Relaxed structures from a DFT study of C2H2 adsorbed on Rh(111) precovered with 15.9 Zn per nm²

They can include metastable forms and reference structures, such as a clean host or a free molecule. Learned potentials proposed many of the starting structures, and made any amorphous part.

A slab (C2H2Rh64Zn16), relaxed in rev-vdW-DF2 with the first 32 atoms held:
84
Lattice="10.7803 0 0 -5.3901 9.336 0 0 0 25" pbc="T T F"
Rh 0 1.556 6
Rh 2.695 1.556 6
Rh 5.39 1.556 6
Rh 8.085 1.556 6
Rh -1.347 3.89 6
Rh 1.347 3.89 6
Rh 4.043 3.89 6
Rh 6.738 3.89 6
Rh -2.695 6.224 6
Rh 0 6.224 6
Rh 2.695 6.224 6
Rh 5.39 6.224 6
Rh -4.043 8.558 6
Rh -1.348 8.558 6
Rh 1.348 8.558 6
Rh 4.043 8.558 6
Rh 1.347 0.778 8.2
Rh 4.043 0.778 8.2
Rh 6.738 0.778 8.2
Rh 9.433 0.778 8.2
Rh 0 3.112 8.2
Rh 2.695 3.112 8.2
Rh 5.39 3.112 8.2
Rh 8.085 3.112 8.2
Rh -1.347 5.446 8.2
Rh 1.347 5.446 8.2
Rh 4.043 5.446 8.2
Rh 6.738 5.446 8.2
Rh -2.695 7.78 8.2
Rh 0 7.78 8.2
Rh 2.695 7.78 8.2
Rh 5.39 7.78 8.2
Rh 10.778 0.001 10.346
Rh 5.388 0 10.376
Rh -1.348 2.341 10.363
Rh 1.346 2.348 10.374
Rh 4.038 2.335 10.365
Rh 6.735 2.336 10.361
Rh -2.697 4.67 10.377
Rh -0.006 4.674 10.383
Rh 2.691 4.67 10.377
Rh 5.387 4.672 10.365
Rh -4.035 6.997 10.378
Rh -1.347 7.002 10.381
Rh 1.339 7.004 10.383
Rh 4.03 6.997 10.374
Rh -2.688 9.332 10.377
Rh 2.689 9.333 10.363
Rh -0.001 1.544 12.551
Rh 2.69 1.561 12.575
Rh 5.384 1.566 12.57
Rh 8.085 1.556 12.552
Rh -1.357 3.881 12.598
Rh 1.335 3.898 12.61
Rh 4.037 3.893 12.572
Rh 6.726 3.89 12.57
Rh -2.695 6.222 12.619
Rh -0.013 6.231 12.6
Rh 2.682 6.231 12.61
Rh 5.383 6.226 12.575
Rh -4.051 8.563 12.558
Rh -1.346 8.559 12.618
Rh 1.35 8.57 12.598
Rh 4.052 8.565 12.551
Zn 1.34 0.773 14.715
Zn 4.021 0.821 14.713
Zn 6.749 0.835 14.694
Zn 9.428 0.781 14.714
Zn 0 3.03 14.681
Zn 2.689 3.116 14.72
Zn 5.364 3.127 14.724
Zn 8.041 3.073 14.694
Zn 4.035 5.448 14.72
Zn 6.689 5.443 14.713
Zn -2.746 7.809 14.691
Zn 2.766 7.821 14.681
Zn 5.391 7.789 14.714
Zn -1.436 5.353 14.758
Zn 1.347 5.446 14.758
Zn 0.036 7.901 14.758
C -0.295 5.603 16.405
C 0.39 6.787 16.404
H -0.273 4.934 17.28
H 0.982 7.103 17.28

A slab (C2H2Rh64Zn16), relaxed in rev-vdW-DF2 with the first 32 atoms held:
84
Lattice="10.7803 0 0 -5.3901 9.336 0 0 0 25" pbc="T T F"
Rh 0 1.556 6
Rh 2.695 1.556 6
Rh 5.39 1.556 6
Rh 8.085 1.556 6
Rh -1.347 3.89 6
Rh 1.347 3.89 6
Rh 4.043 3.89 6
Rh 6.738 3.89 6
Rh -2.695 6.224 6
Rh 0 6.224 6
Rh 2.695 6.224 6
Rh 5.39 6.224 6
Rh -4.043 8.558 6
Rh -1.348 8.558 6
Rh 1.348 8.558 6
Rh 4.043 8.558 6
Rh 1.347 0.778 8.2
Rh 4.043 0.778 8.2
Rh 6.738 0.778 8.2
Rh 9.433 0.778 8.2
Rh 0 3.112 8.2
Rh 2.695 3.112 8.2
Rh 5.39 3.112 8.2
Rh 8.085 3.112 8.2
Rh -1.347 5.446 8.2
Rh 1.347 5.446 8.2
Rh 4.043 5.446 8.2
Rh 6.738 5.446 8.2
Rh -2.695 7.78 8.2
Rh 0 7.78 8.2
Rh 2.695 7.78 8.2
Rh 5.39 7.78 8.2
Rh -0.004 0.02 10.37
Rh 1.349 2.341 10.374
Rh 4.042 2.333 10.363
Rh 6.734 2.334 10.362
Rh 9.426 2.343 10.375
Rh -0.002 4.661 10.373
Rh 2.695 4.667 10.37
Rh 5.387 4.677 10.359
Rh 8.081 4.668 10.37
Rh -4.036 7.004 10.371
Rh -1.342 6.997 10.375
Rh 1.338 6.998 10.377
Rh 4.029 7.003 10.372
Rh -2.69 9.331 10.377
Rh -0.003 9.333 10.376
Rh 2.683 9.331 10.377
Rh -0.006 1.579 12.601
Rh 2.697 1.554 12.57
Rh 5.385 1.552 12.579
Rh 8.073 1.554 12.569
Rh -1.366 3.891 12.598
Rh 1.355 3.891 12.595
Rh 4.049 3.893 12.56
Rh 6.72 3.893 12.562
Rh -2.711 6.235 12.583
Rh -0.004 6.2 12.578
Rh 2.701 6.236 12.587
Rh 5.385 6.235 12.572
Rh -1.347 8.546 12.609
Rh 1.338 8.548 12.611
Rh -4.055 8.575 12.568
Rh 4.046 8.574 12.568
Zn 4.047 0.745 14.725
Zn 6.712 0.745 14.727
Zn 1.327 0.838 14.723
Zn 9.432 0.839 14.724
Zn 2.761 3.072 14.685
Zn 5.379 3.096 14.72
Zn 7.997 3.072 14.688
Zn -1.536 5.447 14.722
Zn 1.516 5.448 14.723
Zn 4.084 5.451 14.719
Zn 6.675 5.451 14.719
Zn -2.78 7.835 14.702
Zn 2.759 7.837 14.706
Zn 5.38 7.82 14.717
Zn -0.009 3.258 14.761
Zn -0.011 7.679 14.752
C -0.008 4.798 16.271
C -0.014 6.183 16.268
H -0.018 6.694 17.245
H -0.006 4.295 17.252
